Relaxed surfaces of Pd4LaAl (P4/mmm)

Miller indices refer to the conventional cell with roughly a = 4.2 Å, c = 11.6 Å. A slab's termination, or an adsorbate's site, needn't be the most stable one. Unless it was free, the lattice is the bulk crystal's, which may come from another functional.

A (001) slab (2 Al, 2 La and 8 Pd atoms), relaxed in r2SCAN with the first 4 atoms held:
12
Lattice="4.2193 0 0 0 4.2193 0 0 0 25.0482" pbc="T T F"
Pd 2.11 0 10.819
Pd 0 2.11 10.819
La 0 0 13.04
Pd 2.11 2.11 12.977
Pd 2.11 0 7.847
Pd 0 2.11 7.847
Al 0 0 9.245
Al 2.11 2.11 9.278
Pd 2.11 0 15.09
Pd 0 2.11 15.09
Pd 2.11 2.11 16.908
La 0 0 17.331

A (113) slab (10 Al, 10 La and 40 Pd atoms), relaxed in r2SCAN:
60
Lattice="5.9669 0 0 2.9835 14.6246 0 0 0 25.6018" pbc="T T F"
La 5.967 7.468 7.777
Pd 1.489 4.782 7.976
Pd 4.478 4.782 7.976
La 2.983 12.528 7.961
Al 2.983 2.751 8.117
Pd 2.983 7.481 8.093
Al 5.967 2.729 8.171
Pd 4.451 10.023 8.183
Pd 7.483 10.023 8.183
Pd 5.967 12.701 8.313
Pd 1.521 0.647 8.4
Pd 4.446 0.647 8.4
Pd 1.492 2.991 10.283
Pd 4.474 2.991 10.283
La 2.983 5.671 10.348
Pd 5.967 5.65 10.301
Al 5.967 0.884 10.413
Pd 4.516 8.194 10.406
Pd 7.418 8.194 10.406
Al 2.983 0.884 10.465
La 5.967 10.771 10.493
Pd 2.983 10.868 10.541
Pd 4.441 13.42 10.704
Pd 7.493 13.42 10.704
Pd 1.48 1.186 12.535
Pd 4.487 1.186 12.535
Pd 2.983 3.836 12.732
La 5.967 3.877 12.782
Pd 1.492 6.408 12.801
Pd 4.475 6.408 12.801
La 2.983 8.939 12.819
Al 2.983 13.72 12.801
Al 5.967 13.72 12.801
Pd 5.967 8.98 12.87
Pd 4.464 11.63 13.067
Pd 7.47 11.63 13.067
Pd 4.441 14.021 14.898
Pd 7.493 14.021 14.898
Pd 5.967 1.948 15.061
La 2.983 2.045 15.109
Al 5.967 11.932 15.137
Pd 1.532 4.622 15.196
Pd 4.435 4.622 15.196
Al 2.983 11.932 15.189
La 5.967 7.145 15.253
Pd 2.983 7.166 15.301
Pd 4.476 9.825 15.319
Pd 7.458 9.825 15.319
Pd 4.505 12.169 17.201
Pd 7.429 12.169 17.201
Pd 2.983 0.115 17.289
Pd 1.468 2.793 17.419
Pd 4.499 2.793 17.419
Al 2.983 10.087 17.431
Pd 5.967 5.335 17.509
Al 5.967 10.065 17.485
La 5.967 0.288 17.641
Pd 4.472 8.034 17.625
Pd 7.462 8.034 17.625
La 2.983 5.348 17.825

A (100) slab (6 Al, 6 La and 24 Pd atoms), relaxed in r2SCAN with the first 12 atoms held:
36
Lattice="4.2193 0 0 0 11.5659 0 0 0 26.1882" pbc="T T F"
Pd 2.11 0 12.039
La 0 2.063 12.039
Pd 2.11 4.283 12.039
Al 0 5.783 12.039
Pd 2.11 7.283 12.039
La 0 9.503 12.039
Pd 0 0 14.149
Pd 2.11 2.126 14.149
Pd 0 4.283 14.149
Al 2.11 5.783 14.149
Pd 0 7.283 14.149
Pd 2.11 9.44 14.149
La 0 2.083 7.687
Al 0 5.783 7.75
La 0 9.483 7.687
Pd 2.11 4.349 7.999
Pd 2.11 7.217 7.999
Pd 2.11 0 8.073
Pd 0 0 9.906
Pd 2.11 2.166 9.859
Pd 0 4.268 9.942
Pd 0 7.298 9.942
Pd 2.11 9.4 9.859
Al 2.11 5.783 10.024
Pd 2.11 0 16.234
Pd 2.11 4.285 16.212
Pd 2.11 7.281 16.212
La 0 2.054 16.333
Al 0 5.783 16.294
La 0 9.512 16.333
Pd 0 0 18.249
Pd 2.11 2.184 18.221
Pd 2.11 9.382 18.221
Pd 0 4.339 18.3
Pd 0 7.227 18.3
Al 2.11 5.783 18.367

A (112) slab (16 Al, 16 La and 64 Pd atoms), relaxed in r2SCAN:
96
Lattice="11.9339 0 0 0 13.0144 0 0 0 26.2456" pbc="T T F"
Al 8.936 4.919 8.047
Al 11.902 4.917 8.016
La 8.934 0.31 8.602
La 3.019 0.356 8.617
Pd 4.549 2.941 8.621
Pd 1.395 2.981 8.613
Pd 7.441 3.013 8.62
Pd 10.452 2.973 8.567
Pd 0.003 0.481 8.938
Pd 5.997 0.459 8.953
La 5.961 8.378 9.281
La 0.025 8.466 9.304
Pd 4.469 10.949 9.279
Pd 7.473 10.919 9.286
Pd 10.41 10.947 9.29
Pd 1.528 10.978 9.28
Pd 8.949 8.414 9.631
Pd 2.987 8.473 9.641
Pd 1.468 5.775 9.79
Pd 7.457 5.789 9.831
Pd 10.444 5.83 9.844
Pd 4.471 5.817 9.872
Al 3.002 3.789 10.355
Al 8.937 3.713 10.508
Al 5.955 3.81 10.482
Al 11.923 3.739 10.56
Pd 1.536 1.715 11.142
Pd 4.442 1.714 11.147
Pd 10.406 1.71 11.136
Pd 7.479 1.701 11.158
Pd 2.989 12.18 11.448
La 0.001 12.083 11.458
La 5.974 12.063 11.472
Pd 8.95 12.173 11.461
Pd 4.526 9.545 11.797
Pd 7.422 9.544 11.795
Pd 1.453 9.557 11.802
Pd 10.481 9.553 11.8
Pd 5.973 7.038 12.046
Pd 0.011 7.054 12.034
La 2.999 7.077 12.153
La 8.94 7.099 12.181
Pd 1.525 4.41 12.451
Pd 4.45 4.394 12.471
Pd 7.462 4.408 12.477
Pd 10.423 4.421 12.474
Al 2.985 2.404 13.111
Al 5.964 2.404 13.109
Al 8.952 2.403 13.135
Al 11.931 2.403 13.136
Pd 1.495 0.399 13.768
Pd 4.457 0.386 13.772
Pd 7.492 0.397 13.794
Pd 10.417 0.413 13.774
La 2.973 10.723 14.064
La 8.966 10.745 14.092
Pd 0.006 10.783 14.199
Pd 5.978 10.768 14.212
Pd 4.514 8.268 14.446
Pd 7.42 8.264 14.443
Pd 10.493 8.276 14.449
Pd 1.455 8.278 14.451
Pd 2.983 5.649 14.785
Pd 8.956 5.641 14.798
La 5.967 5.739 14.787
La 0.007 5.759 14.774
Pd 1.512 3.106 15.088
Pd 4.439 3.097 15.11
Pd 7.503 3.092 15.104
Pd 10.409 3.093 15.098
Al 2.97 1.094 15.738
Al 5.956 1.068 15.686
Al 11.922 0.997 15.763
Al 8.968 1.018 15.891
Pd 1.49 12.033 16.415
Pd 4.477 11.991 16.402
Pd 10.438 12.004 16.373
Pd 7.435 12.047 16.456
Pd 8.954 9.349 16.605
Pd 2.982 9.408 16.615
La 5.992 9.356 16.942
Pd 7.495 6.844 16.965
Pd 1.506 6.903 16.959
Pd 4.443 6.874 16.955
Pd 10.436 6.872 16.967
La 11.928 9.443 16.965
Pd 0.03 4.348 17.293
Pd 5.97 4.326 17.308
Pd 1.474 1.794 17.625
Pd 7.362 1.826 17.633
Pd 10.516 1.866 17.625
La 2.967 4.497 17.644
La 8.986 4.451 17.628
Pd 4.485 1.835 17.678
Al 2.969 12.902 18.199
Al 5.935 12.904 18.23
